Relaxed crystal structures

NiTe (P42/m), relaxed in r2SCAN+rVV10:
{"group": "P4_2/m", "cell": {"a": 6.877, "c": 7.067}, "sites": [["Ni", "2c", 0, 0.5, 0], ["Ni", "2e", 0, 0, 0.25], ["Ni", "4j", 0.4692, 0.2661, 0], ["Te", "8k", 0.1919, 0.3103, 0.2293]]}

NiSe (P42/m), relaxed in r2SCAN+rVV10:
{"group": "P4_2/m", "cell": {"a": 6.391, "c": 6.569}, "sites": [["Ni", "2c", 0, 0.5, 0], ["Ni", "2e", 0, 0, 0.25], ["Ni", "4j", 0.4676, 0.263, 0], ["Se", "8k", 0.1919, 0.3102, 0.2292]]}

PdTe (P42/m), relaxed in r2SCAN+rVV10:
{"group": "P4_2/m", "cell": {"a": 7.215, "c": 7.403}, "sites": [["Pd", "2c", 0, 0.5, 0], ["Pd", "2e", 0, 0, 0.25], ["Pd", "4j", 0.4701, 0.2649, 0], ["Te", "8k", 0.1941, 0.3078, 0.2292]]}

PdSe (P63/mmc), relaxed in r2SCAN+rVV10:
{"group": "P6_3/mmc", "cell": {"a": 3.817, "c": 5.755}, "sites": [["Pd", "2a", 0, 0, 0], ["Se", "2c", "1/3", "2/3", 0.25]]}

NiSe (P63/mmc), no spin, relaxed in r2SCAN+rVV10:
{"group": "P6_3/mmc", "cell": {"a": 3.641, "c": 5.23}, "sites": [["Ni", "2a", 0, 0, 0], ["Se", "2c", "1/3", "2/3", 0.25]]}
